Relaxed structures: P-6m2 WC(10-10) on Fm-3m Fe3Si(100)

2 cells of WC(10-10) on 1 of Fe3Si(100), with [1-21-3] along [011]; the film is strained by −1.0% and −3.5% in the plane and +1.3% along its normal. The learned potential PET-MAD placed the film on the substrate, for up to three pairs of terminations. DFT then relaxed up to 6 Å on each side of the interface, with the rest of the substrate held and the rest of the film rigid, and the same atoms of each slab alone.

The interface (10 C, 15 Fe, 5 Si and 10 W atoms), relaxed in r2SCAN+rVV10:
40
Lattice="3.9658 0 0 0 3.9658 0 0 0 38.4" pbc="T T F"
Si 0 0 6.646
Fe 1.983 1.983 6.646
Fe 1.983 0 8.048
Fe 0 1.983 8.048
Fe 0 0 9.45
Si 1.983 1.983 9.45
Fe 1.983 0 10.852
Fe 0 1.983 10.852
Si 0 0 12.255
Fe 1.983 1.983 12.255
Fe 1.983 0 13.657
Fe 0 1.983 13.657
Fe 0 0 15.045
Si 1.983 1.983 15.03
Fe 1.983 0 16.446
Fe 0 1.983 16.446
Si 0 0 17.804
Fe 1.983 1.983 17.799
Fe 1.982 0 19.362
Fe 3.965 1.983 19.362
C 2.974 0.991 20.828
C 0.99 2.975 20.828
W 0.991 0.992 21.669
W 2.974 2.975 21.669
C 3.965 0 23.349
C 1.982 1.983 23.35
W 1.982 0 24.216
W 3.965 1.983 24.216
C 2.974 0.991 25.902
C 0.992 2.974 25.902
W 0.99 0.994 26.765
W 2.973 2.977 26.765
C 3.962 0 28.453
C 1.979 1.983 28.453
W 1.98 0.003 29.324
W 3.963 1.986 29.324
C 2.97 0.993 31.025
C 0.987 2.976 31.025
W 0.989 0.996 31.802
W 2.972 2.979 31.802

The strained slab of P-6m2 WC(10-10) alone (10 C and 10 W atoms), relaxed in r2SCAN+rVV10:
20
Lattice="3.9658 0 0 0 3.9658 0 0 0 24" pbc="T T F"
C 2.97 0.993 6.587
C 0.987 2.976 6.587
W 0.987 0.993 7.241
W 2.97 2.976 7.241
C 3.961 0.002 8.952
C 1.978 1.985 8.952
W 1.978 0.002 9.811
W 3.961 1.985 9.811
C 2.97 0.992 11.502
C 0.987 2.975 11.502
W 0.986 0.995 12.365
W 2.969 2.978 12.365
C 3.958 0.001 14.053
C 1.975 1.984 14.053
W 1.976 0.004 14.924
W 3.959 1.987 14.924
C 2.966 0.995 16.625
C 0.983 2.978 16.625
W 0.985 0.997 17.401
W 2.968 2.98 17.401
